Computed properties of ZnSc4P4S (R3m)

ZnSc4P4S was modelled from CdGa4P4S (R3m; itself a constructed crystal) by replacing Cd by Zn, then replacing Ga by Sc.

Method
We optimised the atoms and lattice with plane-wave HSE06 in our DFT code, keeping the symmetry. We then ran G0W0@r2SCAN (VASP) on the result. For comparison we relaxed it with r2SCAN (our DFT code).

Computing times, on virtual CPUs of a shared AMD EPYC server
Method | k-points | One run
HSE06 (our DFT code) | 4×4×4 | 94 s on 2 CPUs
r2SCAN (our DFT code) | 7×7×7 | 1.9 min on 1 CPU
r2SCAN+SOC (our DFT code) | 7×7×7 | 2.9 min on 2 CPUs
DD-PBE0 (our DFT code) | 4×4×4 | 74 s on 2 CPUs
G0W0@r2SCAN (VASP) | 4×4×4 | not given
One run is the wall time to compute the 10-atom cell from scratch, at fixed geometry with those k-points, plus any analysis of its bands, orbitals and charges, which differs between methods. One run of DD-PBE0 (our DFT code) leaves out the run for its permittivity. Semilocal runs correct the energies, forces and stresses of HSE06 (our DFT code) for a coarse k-mesh, and a single run's time leaves them out.

The G0W0@r2SCAN gap is rough, as its basis and k-mesh aren't fully converged. The formation energy's elemental references include orthorhombic P and the S8 molecule. The HSE06 k-mesh is coarse, which can put its gap about 0.05 eV off.

Structure
data_ZnSc4P4S
_symmetry_space_group_name_H-M 'R3m'
_symmetry_Int_Tables_number 160
_cell_length_a 4.117
_cell_length_b 4.117
_cell_length_c 50.897
_cell_angle_alpha 90
_cell_angle_beta 90
_cell_angle_gamma 120
loop_
_atom_site_label
_atom_site_fract_x
_atom_site_fract_y
_atom_site_fract_z
P1 0 0 0.0446
P2 0 0 0.2498
P3 0 0 0.4462
P4 0 0 0.848
S1 0 0 0.6493
Sc1 0 0 0.1991
Sc2 0 0 0.3954
Sc3 0 0 0.6008
Sc4 0 0 0.7973
Zn1 0 0 0.9987

Properties
Property | HSE06 | G0W0@r2SCAN | r2SCAN
Band gap (eV) | 2.12 | 2.30 | 1.60
Formation energy (eV/atom) | −1.107 | n/a | −1.121
Volume per atom (Å³) | 24.91 | n/a | 24.82
Harmonic-mean electron mass (m_e) | n/a | n/a | 4.186
Harmonic-mean hole mass (m_e) | n/a | n/a | 2.43
Highest TO phonon at Γ (cm⁻¹) | 407 | n/a | 404

In HSE06 the gap is direct.

Stability
At 0 K, HSE06 finds no imaginary vibration at the zone centre, though the machine-learned potential MACE-MPA-0 finds it unstable against strain.